Relaxed structures: SrSnO3/LaAl0.25Sc0.75O3 on LaAl0.25Sc0.75O3(001)

Each layer is strained to the substrate's lattice, and an alloy is one ordered cell. In a superlattice, the layers' middles were held while the interfaces relaxed.

Bulk SrSnO3, strained in its (001) plane, started from a⁻a⁻c⁺ tilts (SrSnO3), relaxed in r2SCAN:
{"group": "Pnma", "cell": {"a": 5.64, "b": 8.191, "c": 5.64}, "sites": [["O", "4c", 0.011, 0.25, 0.0605], ["O", "8d", 0.2102, 0.0323, 0.71], ["Sn", "4a", 0, 0, 0], ["Sr", "4c", 0.0269, 0.75, 0.495]]}

Bulk SrSnO3, strained in its (001) plane, started from a⁻a⁻c⁻ tilts (SrSnO3), relaxed in r2SCAN:
{"group": "C2/c", "cell": {"a": 9.959, "b": 5.64, "c": 5.64, "beta": 124.14}, "sites": [["O", "4e", 0, 0.2793, 0.75], ["O", "8f", 0.2374, 0.0516, 0.6859], ["Sn", "4c", 0.25, 0.25, 0], ["Sr", "4e", 0, 0.2543, 0.25]]}

A superlattice of the two layers (3 Al, 11 La, 72 O, 8 Sc, 13 Sn and 13 Sr atoms), relaxed in r2SCAN:
120
Lattice="5.64 0 0 0 5.64 0 0.0518 0.0144 48.6079" pbc="T T T"
O 4.18 1.285 0.299
O 4.368 4.182 0.305
O 0.402 0.099 1.883
La 5.62 2.667 1.916
O 2.414 2.912 1.945
La 2.817 5.53 1.902
O 3.916 1.093 3.62
O 4.567 3.908 3.652
Sc 5.634 0.011 3.974
Sc 2.844 2.832 3.989
O 1.111 1.728 4.309
O 1.727 4.55 4.32
La 2.792 0.177 6.031
O 3.309 2.699 5.995
La 0.05 3.022 6.034
O 5.193 5.539 6.085
O 1.213 1.518 7.656
O 1.513 4.448 7.651
Al 0.019 0.005 7.996
Sc 2.839 2.825 7.996
O 4.164 1.202 8.34
O 4.465 4.133 8.335
O 0.492 0.114 9.895
La 5.627 2.63 9.945
La 2.883 5.473 9.946
O 2.356 2.956 9.983
O 3.972 1.124 11.608
O 4.549 3.949 11.629
Sc 0.028 0.008 11.994
Sc 2.848 2.828 11.994
O 1.148 1.707 12.358
O 1.724 4.532 12.379
La 2.813 0.183 14.041
O 3.341 2.699 14.004
La 0.07 3.025 14.042
O 5.205 5.542 14.092
O 1.231 1.526 15.643
O 1.53 4.454 15.643
Al 0.033 0.017 15.983
Sc 2.859 2.832 15.989
O 4.182 1.211 16.325
O 4.479 4.144 16.326
O 0.502 0.121 17.869
La 5.646 2.652 17.936
La 2.896 5.484 17.941
O 2.389 2.948 17.97
O 4.001 1.155 19.581
O 4.554 3.958 19.648
Sc 0.057 0.022 19.936
Sc 2.853 2.837 19.983
O 1.135 1.738 20.293
O 1.69 4.494 20.279
Sr 2.828 0.194 21.949
La 0.094 3.059 21.916
O 5.3 5.533 22.05
O 3.327 2.756 22.062
O 1.215 1.673 23.711
O 1.657 4.438 23.721
Sn 0.037 0.022 24.059
Sn 2.886 2.832 24.066
O 4.056 1.205 24.398
O 4.507 4.022 24.383
O 0.436 0.089 26.093
Sr 5.657 2.672 26.115
O 2.496 2.901 26.1
Sr 2.913 5.484 26.12
O 4.071 1.211 27.867
O 4.496 4.033 27.864
Sn 0.058 0.014 28.141
Sn 2.87 2.832 28.143
O 1.245 1.64 28.421
O 1.683 4.461 28.417
Sr 2.845 0.166 30.191
O 3.221 2.772 30.182
Sr 0.08 2.987 30.191
O 5.345 5.589 30.182
O 1.236 1.649 31.962
O 1.688 4.469 31.962
Sn 0.052 0.014 32.227
Sn 2.872 2.834 32.227
O 4.056 1.2 32.491
O 4.508 4.02 32.491
O 0.393 0.076 34.274
Sr 5.663 2.683 34.274
O 2.531 2.896 34.274
Sr 2.9 5.503 34.274
O 4.056 1.2 36.058
O 4.508 4.02 36.058
Sn 0.052 0.014 36.322
Sn 2.872 2.834 36.322
O 1.236 1.649 36.586
O 1.688 4.469 36.586
Sr 2.843 0.166 38.37
O 3.213 2.772 38.37
Sr 0.08 2.986 38.37
O 5.351 5.592 38.37
O 1.231 1.651 40.164
O 1.692 4.472 40.163
Sn 0.051 0.011 40.44
Sn 2.872 2.832 40.424
O 4.046 1.19 40.689
O 4.515 4.008 40.689
O 0.379 0.073 42.502
Sr 5.661 2.677 42.496
O 2.535 2.892 42.478
Sr 2.895 5.502 42.492
O 4.044 1.184 44.29
O 4.51 4.011 44.291
Sn 2.869 2.827 44.52
Sn 5.684 5.65 44.593
O 1.231 1.653 44.808
O 1.69 4.463 44.811
Sr 2.849 0.124 46.608
O 3.232 2.783 46.559
Sr 0.092 2.968 46.616
O 5.368 5.605 46.661
O 1.324 1.493 48.368
O 1.524 4.397 48.37
Al 0.09 0.02 48.542
Sn 2.861 2.843 48.538
